Relaxed point defects in SrGeO3 (Pm-3m)

Each is one defect in a periodic cell, named by the atoms that it adds and removes. Nearby atoms may have rearranged, and its site needn't be the most stable one. Unless it was free, the lattice is the bulk crystal's, which may come from another functional.

C in place of one O atom (CGe16O47Sr16, charge +4), loosely relaxed in r2SCAN:
80
Lattice="7.6058 7.6058 0 7.6058 0 -7.6058 0 7.6058 -7.6058" pbc="T T T"
O 9.467 9.353 -15.092
O 5.974 7.499 -13.387
C 6.738 8.532 -13.32
O 8.002 8.461 -13.299
Ge 9.719 9.684 -13.316
O 13.226 11.343 -13.254
Ge 13.383 13.146 -13.309
O 11.485 13.392 -13.303
O 9.477 9.413 -11.53
O 9.499 5.737 -11.423
O 5.795 5.762 -11.435
Sr 3.831 7.589 -11.381
O 5.72 9.518 -11.383
Sr 11.462 11.434 -11.378
Sr 7.624 11.467 -11.353
O 9.55 13.272 -11.439
Sr 11.479 7.618 -11.318
Sr 7.665 7.487 -11.089
O 1.967 7.599 -9.561
O 13.364 11.43 -9.587
Ge 9.557 13.302 -9.561
O 11.439 13.282 -9.552
Ge 5.726 5.7 -9.495
Ge 9.556 5.699 -9.458
O 5.718 7.6 -9.475
O 9.582 7.603 -9.502
O 3.806 9.544 -9.451
Ge 5.726 9.525 -9.499
O 7.66 9.492 -9.525
Ge 9.543 9.503 -9.467
Ge 13.335 9.526 -9.516
O 11.414 9.553 -9.547
O 9.516 11.403 -9.53
O 9.516 3.799 -9.434
O 7.646 5.694 -9.409
O 13.309 7.611 -9.433
Sr 7.628 3.864 -7.67
Sr 3.882 7.608 -7.682
Sr 7.641 11.374 -7.666
Sr 11.401 11.463 -7.738
O 5.723 2.038 -7.626
O 5.665 5.661 -7.591
O 9.575 5.739 -7.58
O 1.941 5.775 -7.59
Sr 7.65 7.622 -7.594
Sr 11.436 7.584 -7.63
O 9.543 9.491 -7.599
O 5.756 9.563 -7.617
O 5.773 13.263 -7.59
O 9.469 3.834 -5.75
O 5.859 7.644 -5.773
Ge 5.429 2.252 -5.712
O 2.189 3.714 -5.732
Ge 1.947 5.484 -5.705
O 7.617 5.635 -5.721
Ge 5.733 5.824 -5.705
Ge 9.531 5.76 -5.705
O 3.71 6.03 -5.68
O 9.433 7.615 -5.665
O 3.866 9.335 -5.708
O 11.392 9.273 -5.711
Ge 5.784 9.494 -5.705
Ge 9.502 9.476 -5.701
O 7.648 9.643 -5.697
O 7.707 13.152 -5.726
O 5.558 3.975 -5.609
O 1.955 1.952 -3.803
Sr 0.029 3.774 -3.753
O 5.71 5.802 -3.81
Sr 7.639 7.619 -3.817
O 5.748 9.453 -3.794
Sr 3.79 3.858 -3.674
O 7.648 5.686 -1.977
O 0.051 1.88 -1.889
Ge 1.938 1.898 -1.934
O 5.751 3.825 -1.934
O 3.831 5.677 -1.889
Ge 5.727 5.705 -1.915
Sr 7.683 7.466 -0.306
Sr 3.87 3.839 -0.033

C in place of one O atom (CGe16O47Sr16, charge -1, atomic moments summing to 0.5 μB), loosely relaxed in r2SCAN:
80
Lattice="7.6058 7.6058 0 7.6058 0 -7.6058 0 7.6058 -7.6058" pbc="T T T"
O 11.411 13.23 -13.375
Ge 9.489 9.497 -13.325
Ge 13.305 13.31 -13.306
O 7.6 5.772 -13.237
O 11.388 9.584 -13.196
Sr 3.802 7.609 -11.402
Sr 7.602 7.607 -11.382
Sr 11.388 7.607 -11.404
O 9.427 9.453 -11.353
O 5.78 9.557 -11.351
Sr 7.601 11.394 -11.404
Sr 11.392 11.411 -11.403
Sr 15.206 11.409 -11.409
O 13.241 13.246 -11.404
O 9.576 13.373 -11.404
O 7.604 5.677 -9.58
O 5.733 7.594 -9.553
O 11.41 9.478 -9.631
O 5.678 3.81 -9.455
Ge 5.699 5.705 -9.506
Ge 9.507 5.704 -9.508
O 1.861 7.599 -9.457
Ge 5.694 9.508 -9.498
Ge 9.512 9.504 -9.499
Ge 13.294 9.506 -9.499
O 9.536 11.415 -9.549
Ge 9.506 13.305 -9.512
O 7.601 1.933 -9.399
O 3.799 5.733 -9.437
O 11.405 5.735 -9.44
O 9.47 7.595 -9.432
O 7.602 9.535 -9.381
O 5.668 11.417 -9.435
Sr 3.808 3.809 -7.603
Sr 7.607 3.827 -7.641
Sr 11.414 3.816 -7.603
O 9.436 5.652 -7.61
O 5.773 5.771 -7.61
Sr 3.798 7.593 -7.611
Sr 7.601 7.6 -7.608
Sr 11.4 7.587 -7.607
O 5.588 9.449 -7.599
O 13.082 9.461 -7.646
O 2.116 9.572 -7.645
O 9.616 9.563 -7.599
Sr 7.603 11.405 -7.603
O 9.427 13.247 -7.609
O 5.771 13.36 -7.608
C 7.606 1.812 -5.907
O 5.761 3.836 -5.765
O 3.801 5.625 -5.774
O 2.009 7.568 -5.754
O 9.583 7.604 -5.761
O 7.604 9.432 -5.808
O 5.771 11.401 -5.762
Ge 5.717 1.895 -5.723
Ge 1.903 5.705 -5.703
Ge 5.698 5.703 -5.705
Ge 9.504 5.707 -5.701
Ge 5.695 9.507 -5.7
Ge 9.508 9.507 -5.699
O 3.807 1.971 -5.586
O 9.437 3.844 -5.649
O 7.598 5.798 -5.636
O 5.616 7.612 -5.642
O 13.2 7.578 -5.636
O 9.433 11.409 -5.646
Sr 3.815 3.803 -3.8
O 5.631 5.651 -3.799
O 1.965 5.754 -3.797
Sr 7.601 7.609 -3.803
O 9.402 9.451 -3.803
O 5.802 9.562 -3.803
O 3.796 1.865 -2.023
O 1.924 3.808 -1.969
O 7.603 5.658 -1.986
O 5.742 7.596 -1.964
Ge 1.91 1.902 -1.893
Ge 5.7 5.698 -1.906
Sr 7.604 7.555 -0.062

C in place of one O atom (CGe16O47Sr16, charge +1, atomic moments summing to 0.6 μB), loosely relaxed in r2SCAN:
80
Lattice="7.6058 7.6058 0 7.6058 0 -7.6058 0 7.6058 -7.6058" pbc="T T T"
O 5.759 7.599 -13.342
C 7.613 9.502 -13.313
Ge 9.592 9.488 -13.317
O 11.417 9.521 -13.296
O 13.31 11.4 -13.282
O 11.414 13.302 -13.314
Ge 13.324 13.295 -13.31
O 5.705 5.728 -11.41
O 5.762 9.49 -11.394
O 9.448 9.533 -11.403
Sr 11.42 11.418 -11.399
O 9.518 13.289 -11.408
Sr 11.406 15.201 -11.399
Sr 7.614 7.538 -11.345
O 9.518 3.801 -9.484
O 3.812 5.706 -9.509
Ge 5.705 5.703 -9.509
O 7.61 5.698 -9.51
Ge 9.516 5.702 -9.507
O 11.409 5.707 -9.504
O 5.714 7.604 -9.482
O 9.511 7.604 -9.528
O 13.313 7.603 -9.482
Ge 5.712 9.507 -9.493
O 7.609 9.515 -9.461
Ge 9.506 9.505 -9.495
O 11.412 9.503 -9.523
Ge 13.319 9.506 -9.522
O 9.518 11.409 -9.483
O 13.311 11.408 -9.537
O 7.611 13.306 -9.507
Ge 9.528 13.308 -9.509
Sr 7.61 3.868 -7.671
Sr 7.618 15.117 -7.699
O 5.748 1.923 -7.614
O 1.912 5.717 -7.613
O 5.708 5.678 -7.609
O 9.51 5.729 -7.606
Sr 3.817 7.589 -7.621
Sr 7.609 7.608 -7.602
Sr 11.408 7.596 -7.613
O 5.678 9.533 -7.599
O 9.541 9.482 -7.599
Sr 7.612 11.4 -7.597
Sr 11.405 11.418 -7.617
O 5.709 13.281 -7.607
O 3.806 1.904 -5.693
Ge 5.631 1.917 -5.699
O 5.745 3.819 -5.67
O 9.454 3.809 -5.722
Ge 1.909 5.69 -5.705
O 3.809 5.689 -5.705
Ge 5.707 5.715 -5.705
O 7.606 5.743 -5.699
Ge 9.503 5.717 -5.705
O 1.897 7.585 -5.688
O 5.681 7.612 -5.734
O 9.534 7.61 -5.681
Ge 5.724 9.505 -5.705
O 7.613 9.495 -5.719
Ge 9.501 9.506 -5.705
O 9.517 11.4 -5.729
O 7.614 13.288 -5.708
O 1.909 1.926 -3.811
Sr 3.798 3.812 -3.792
O 1.909 5.675 -3.8
O 5.705 5.737 -3.797
Sr 3.817 7.589 -3.792
Sr 7.609 7.613 -3.811
O 5.707 9.476 -3.811
Sr 7.612 11.402 -3.809
Sr 7.607 3.895 -3.712
Ge 1.903 1.9 -1.917
O 3.808 1.896 -1.913
O 5.7 3.807 -1.921
Ge 5.694 5.705 -1.9
O 9.512 7.601 -1.934
O 7.611 9.505 -1.923
O 1.877 1.867 -0.014
Sr 3.817 3.815 -0.012

C in place of one O atom (CGe16O47Sr16, charge +3, atomic moments summing to 0.8 μB), loosely relaxed in r2SCAN:
80
Lattice="7.6058 7.6058 0 7.6058 0 -7.6058 0 7.6058 -7.6058" pbc="T T T"
O 9.466 9.428 -15.151
O 13.381 15.188 -13.366
O 8.378 8.052 -13.259
C 7.885 9.173 -13.297
Ge 9.787 9.832 -13.325
O 13.19 11.397 -13.275
Ge 13.316 13.3 -13.31
O 9.434 5.741 -11.468
O 9.564 9.606 -11.481
O 5.721 5.71 -11.374
Sr 3.81 7.594 -11.386
O 5.772 9.414 -11.429
Sr 15.197 11.382 -11.374
O 9.526 13.239 -11.407
Sr 11.48 11.476 -11.33
Sr 7.496 7.458 -11.136
O 9.551 7.619 -9.622
O 7.633 9.487 -9.553
O 5.739 3.788 -9.512
O 9.499 3.818 -9.453
O 3.804 5.678 -9.484
Ge 5.695 5.678 -9.466
Ge 9.527 5.715 -9.487
O 13.272 7.597 -9.511
O 3.818 9.527 -9.482
Ge 5.723 9.503 -9.491
Ge 9.527 9.511 -9.474
O 11.428 9.538 -9.459
Ge 13.329 9.503 -9.521
Ge 9.522 13.308 -9.523
O 7.612 5.695 -9.417
O 5.683 7.593 -9.42
O 9.508 11.417 -9.404
Sr 3.852 7.577 -7.651
O 5.837 1.92 -7.577
Sr 3.836 3.783 -7.614
Sr 7.612 3.848 -7.645
O 5.661 5.63 -7.575
O 9.575 5.84 -7.619
Sr 7.621 7.608 -7.585
Sr 11.428 7.597 -7.629
O 9.486 9.403 -7.602
O 5.751 9.569 -7.608
Sr 7.602 11.375 -7.634
O 5.698 13.255 -7.644
O 1.895 5.869 -7.535
O 9.629 3.958 -5.852
O 5.798 7.604 -5.755
O 3.859 9.291 -5.751
O 9.633 11.321 -5.792
Ge 5.608 1.859 -5.703
Ge 1.887 5.491 -5.71
O 7.636 5.642 -5.739
Ge 5.738 5.715 -5.702
Ge 9.54 5.798 -5.706
O 11.437 5.811 -5.683
O 3.735 5.857 -5.661
O 11.401 9.424 -5.739
Ge 5.769 9.508 -5.705
Ge 9.506 9.471 -5.701
O 7.624 9.59 -5.667
O 7.612 13.166 -5.729
O 5.719 3.764 -5.642
O 9.438 7.626 -5.6
O 1.954 1.972 -3.799
Sr 3.824 3.794 -3.798
Sr 7.608 3.848 -3.763
O 5.734 5.737 -3.828
Sr 3.857 7.593 -3.762
Sr 7.606 7.609 -3.813
O 5.678 9.485 -3.806
O 5.727 3.787 -1.984
O 3.806 5.669 -1.976
Ge 1.919 1.91 -1.92
Ge 5.7 5.682 -1.938
O 7.615 5.681 -1.937
O 9.53 7.604 -1.946
O 7.626 9.474 -1.931
Sr 7.523 7.477 -0.244
Sr 3.881 3.874 -0.086

Co in place of one Ge atom (CoGe15O48Sr16, charge -1, atomic moments summing to 3.9 μB), loosely relaxed in r2SCAN:
80
Lattice="7.6058 7.6058 0 7.6058 0 -7.6058 0 7.6058 -7.6058" pbc="T T T"
Sr 7.621 7.629 -15.201
Co 9.507 9.505 -13.311
O 13.319 11.419 -13.301
Ge 13.309 13.308 -13.311
Sr 7.599 3.809 -11.402
O 5.698 5.712 -11.407
Sr 3.809 7.595 -11.402
Sr 7.623 7.632 -11.423
Sr 11.383 7.637 -11.43
O 5.693 9.495 -11.399
Sr 7.628 11.375 -11.427
Sr 11.392 11.38 -11.421
O 9.514 13.294 -11.405
O 9.501 9.517 -11.321
O 5.718 3.805 -9.515
Ge 5.704 5.702 -9.507
O 7.603 5.712 -9.515
Ge 9.507 5.702 -9.508
O 5.69 7.6 -9.496
O 9.517 7.593 -9.488
O 13.296 7.6 -9.5
Ge 5.704 9.505 -9.508
O 7.595 9.494 -9.483
Ge 9.507 9.506 -9.493
O 11.418 9.517 -9.494
Ge 13.31 9.505 -9.508
O 9.496 11.418 -9.468
Ge 9.507 13.308 -9.508
O 11.411 13.299 -9.5
Sr 3.809 3.81 -7.613
Sr 7.631 3.766 -7.585
O 1.894 5.716 -7.61
O 5.712 5.691 -7.608
O 9.5 5.707 -7.609
Sr 3.78 7.636 -7.588
Sr 7.599 7.595 -7.614
Sr 11.415 7.595 -7.614
O 5.715 9.515 -7.616
O 9.512 9.495 -7.599
O 13.288 9.514 -7.615
Sr 3.784 11.378 -7.593
Sr 7.598 11.415 -7.613
O 5.709 13.298 -7.608
Ge 5.69 1.898 -5.705
O 7.52 1.898 -5.71
O 1.921 3.802 -5.715
O 5.66 3.81 -5.694
O 9.54 3.838 -5.708
Ge 1.9 5.704 -5.706
O 3.804 5.729 -5.713
Ge 5.704 5.702 -5.705
O 7.603 5.675 -5.697
Ge 9.507 5.7 -5.704
O 11.412 5.717 -5.711
O 1.868 7.566 -5.702
O 5.747 7.594 -5.716
O 9.486 7.602 -5.694
O 13.299 7.591 -5.714
O 3.887 9.506 -5.7
Ge 5.717 9.507 -5.705
O 7.611 9.526 -5.711
Ge 9.507 9.505 -5.705
O 11.402 9.484 -5.699
O 7.602 13.292 -5.698
Sr 3.809 3.81 -3.796
O 1.907 5.697 -3.801
O 5.695 5.713 -3.803
Sr 7.598 7.594 -3.797
O 5.725 9.496 -3.794
O 9.501 9.515 -3.811
Ge 1.901 1.899 -1.916
O 3.812 1.911 -1.927
O 1.89 3.812 -1.922
O 5.717 3.805 -1.914
O 3.804 5.692 -1.895
Ge 5.703 5.703 -1.903
O 7.603 5.711 -1.909
O 9.517 7.592 -1.942
O 7.595 9.493 -1.916
O 1.906 1.887 -0.089

Co in place of one Ge atom (CoGe15O48Sr16, charge +1, atomic moments summing to 1.9 μB), loosely relaxed in r2SCAN:
80
Lattice="7.6058 7.6058 0 7.6058 0 -7.6058 0 7.6058 -7.6058" pbc="T T T"
O 9.511 9.493 -15.192
O 9.486 7.616 -13.307
O 7.618 9.482 -13.309
Co 9.506 9.505 -13.311
O 11.396 9.524 -13.316
O 9.528 11.389 -13.314
O 13.305 11.403 -13.307
Ge 13.31 13.309 -13.311
Sr 7.602 3.802 -11.405
Sr 3.804 7.602 -11.405
Sr 7.607 7.606 -11.407
Sr 11.405 7.604 -11.403
O 9.504 9.514 -11.431
Sr 7.607 11.403 -11.402
Sr 11.406 11.405 -11.408
O 13.311 13.312 -11.414
O 9.508 3.794 -9.493
Ge 5.704 5.703 -9.507
O 7.609 5.701 -9.507
Ge 9.507 5.702 -9.508
O 11.405 5.704 -9.508
O 5.702 7.608 -9.505
O 9.506 7.611 -9.522
O 13.308 7.607 -9.504
O 3.797 9.505 -9.498
Ge 5.704 9.506 -9.508
O 7.613 9.504 -9.518
Ge 9.507 9.505 -9.475
O 11.401 9.506 -9.518
Ge 13.31 9.506 -9.507
O 5.704 11.403 -9.51
O 9.508 11.4 -9.512
O 13.311 11.404 -9.511
O 7.608 13.307 -9.507
Ge 9.507 13.308 -9.507
O 11.405 13.309 -9.509
O 5.702 1.902 -7.602
Sr 7.608 3.799 -7.613
O 1.901 5.706 -7.602
O 5.703 5.699 -7.602
O 9.509 5.707 -7.601
Sr 0.003 7.604 -7.608
Sr 3.798 7.607 -7.613
Sr 7.602 7.601 -7.613
Sr 11.41 7.603 -7.611
O 5.707 9.508 -7.602
O 9.505 9.5 -7.599
Sr 7.603 11.41 -7.61
Sr 11.41 11.408 -7.611
O 5.702 13.305 -7.602
O 5.707 0.003 -5.709
Ge 5.667 1.903 -5.705
O 5.714 3.795 -5.702
O 0.005 5.705 -5.705
Ge 1.905 5.666 -5.705
O 3.797 5.716 -5.706
Ge 5.704 5.703 -5.705
O 7.613 5.687 -5.704
Ge 9.504 5.739 -5.705
O 11.403 5.7 -5.705
O 5.696 7.61 -5.709
O 9.501 7.613 -5.7
Ge 5.739 9.503 -5.703
O 7.614 9.506 -5.703
Ge 9.506 9.505 -5.705
O 11.398 9.505 -5.704
O 9.51 11.397 -5.71
O 5.703 1.895 -3.808
Sr 3.806 3.804 -3.798
O 1.898 5.695 -3.807
O 5.705 5.706 -3.809
O 9.506 5.698 -3.808
Sr 7.602 7.602 -3.797
O 5.702 9.501 -3.807
O 9.506 9.511 -3.81
O 1.9 0.004 -1.9
O 0.006 1.897 -1.891
Ge 1.901 1.9 -1.935
Ge 5.703 5.702 -1.904
Sr 3.799 3.798 -0.002

Co in place of one Ge atom (CoGe15O48Sr16, charge -2, atomic moments summing to 3 μB), loosely relaxed in r2SCAN:
80
Lattice="7.6058 7.6058 0 7.6058 0 -7.6058 0 7.6058 -7.6058" pbc="T T T"
Sr 7.635 7.632 -15.178
Sr 11.377 11.376 -15.177
Co 9.507 9.505 -13.311
O 13.326 11.422 -13.304
Ge 13.309 13.308 -13.311
Sr 7.591 3.814 -11.393
O 5.7 5.711 -11.403
Sr 3.816 7.589 -11.392
Sr 7.638 7.635 -11.443
Sr 11.366 7.642 -11.449
O 5.681 9.494 -11.396
Sr 7.643 11.365 -11.45
Sr 11.379 11.378 -11.445
O 9.512 13.324 -11.396
O 9.505 9.513 -11.305
O 5.711 3.805 -9.514
O 9.501 3.815 -9.516
O 3.807 5.696 -9.502
Ge 5.704 5.702 -9.505
O 7.6 5.709 -9.512
Ge 9.507 5.702 -9.508
O 5.695 7.599 -9.498
O 9.512 7.589 -9.499
O 13.303 7.599 -9.502
Ge 5.704 9.505 -9.508
O 7.591 9.497 -9.487
Ge 9.506 9.504 -9.497
O 11.422 9.513 -9.493
Ge 13.31 9.505 -9.508
O 9.501 11.42 -9.482
Ge 9.507 13.308 -9.508
Sr 3.818 3.817 -7.621
Sr 7.646 3.762 -7.565
O 5.71 5.693 -7.609
O 9.503 5.737 -7.619
Sr 3.763 7.644 -7.568
Sr 7.591 7.589 -7.622
Sr 11.422 7.588 -7.624
O 5.727 9.515 -7.62
O 9.51 9.496 -7.603
O 13.281 9.51 -7.619
Sr 7.59 11.421 -7.622
O 5.707 13.3 -7.612
O 9.501 13.291 -7.62
Ge 5.689 1.899 -5.704
O 7.49 1.9 -5.709
O 5.674 3.814 -5.696
O 9.515 3.916 -5.71
Ge 1.901 5.687 -5.705
O 3.816 5.686 -5.71
Ge 5.704 5.702 -5.705
O 7.591 5.719 -5.699
Ge 9.507 5.717 -5.706
O 11.423 5.733 -5.709
O 1.893 7.489 -5.7
O 5.733 7.59 -5.713
O 9.499 7.612 -5.695
O 13.292 7.588 -5.712
O 3.918 9.503 -5.702
Ge 5.719 9.505 -5.705
O 7.613 9.512 -5.708
Ge 9.507 9.505 -5.705
O 11.4 9.497 -5.702
O 9.514 11.399 -5.715
O 7.591 13.278 -5.701
O 1.898 1.909 -3.806
Sr 3.817 3.815 -3.789
O 1.904 5.666 -3.79
O 5.698 5.712 -3.801
Sr 7.59 7.589 -3.788
O 5.732 9.499 -3.79
Ge 1.901 1.9 -1.913
O 3.816 1.909 -1.923
O 5.713 3.805 -1.913
O 3.807 5.694 -1.898
Ge 5.703 5.702 -1.905
O 7.601 5.707 -1.908
O 9.512 7.59 -1.928
O 7.592 9.498 -1.916
O 1.903 1.892 -0.105

Co in place of one Ge atom (CoGe15O48Sr16, atomic moments summing to 4.8 μB), relaxed in r2SCAN:
80
Lattice="7.6058 7.6058 0 7.6058 0 -7.6058 0 7.6058 -7.6058" pbc="T T T"
Sr 7.613 7.611 -15.207
Sr 11.403 11.403 -15.204
O 9.474 7.569 -13.258
Co 9.507 9.505 -13.311
Ge 13.31 13.308 -13.31
O 13.282 11.413 -13.242
O 11.411 13.343 -13.244
Sr 7.599 3.81 -11.402
O 5.768 5.771 -11.407
Sr 3.807 7.598 -11.406
Sr 7.61 7.606 -11.418
Sr 11.404 7.61 -11.412
O 5.637 9.436 -11.405
O 9.559 9.558 -11.371
Sr 7.611 11.399 -11.415
Sr 11.4 11.4 -11.414
O 9.542 7.597 -9.569
O 7.603 9.464 -9.568
O 13.343 11.406 -9.573
O 11.409 13.271 -9.573
Ge 5.702 5.702 -9.507
Ge 9.506 5.702 -9.507
Ge 5.704 9.504 -9.508
Ge 9.507 9.505 -9.494
Ge 13.309 9.505 -9.507
Ge 9.506 13.308 -9.507
O 9.47 3.807 -9.448
O 7.601 5.738 -9.441
O 5.664 7.603 -9.439
O 13.275 7.602 -9.443
O 3.805 9.544 -9.447
O 11.41 9.539 -9.438
O 9.469 11.41 -9.439
O 7.603 13.345 -9.441
O 5.766 1.962 -7.611
Sr 3.808 3.806 -7.611
Sr 7.609 3.795 -7.604
O 5.639 5.639 -7.607
O 1.967 5.765 -7.611
O 9.571 5.767 -7.61
Sr 3.796 7.612 -7.601
Sr 7.602 7.601 -7.609
Sr 11.414 7.596 -7.612
O 9.44 9.438 -7.603
O 5.771 9.573 -7.611
Sr 7.601 11.413 -7.611
O 5.639 13.239 -7.609
O 9.54 3.837 -5.757
O 7.602 5.669 -5.77
O 5.74 7.599 -5.771
O 13.338 7.597 -5.775
O 3.842 9.486 -5.76
O 11.408 9.47 -5.771
O 9.543 11.405 -5.772
O 7.603 13.272 -5.77
Ge 5.691 1.899 -5.703
O 7.567 1.918 -5.65
Ge 1.901 5.691 -5.704
Ge 5.704 5.702 -5.705
Ge 9.507 5.716 -5.705
Ge 5.717 9.506 -5.706
Ge 9.507 9.506 -5.705
O 5.667 3.805 -5.641
O 3.806 5.735 -5.639
O 9.47 7.607 -5.638
O 7.607 9.541 -5.637
O 1.967 1.967 -3.807
Sr 3.808 3.804 -3.798
O 1.836 5.637 -3.799
O 9.44 5.64 -3.799
O 5.768 5.766 -3.803
Sr 7.6 7.598 -3.799
O 5.642 9.442 -3.799
O 5.744 3.799 -1.972
O 3.806 5.666 -1.968
O 9.543 7.599 -1.972
O 7.603 9.47 -1.971
Ge 1.901 1.899 -1.916
Ge 5.705 5.701 -1.904
O 1.849 1.846 -0.04
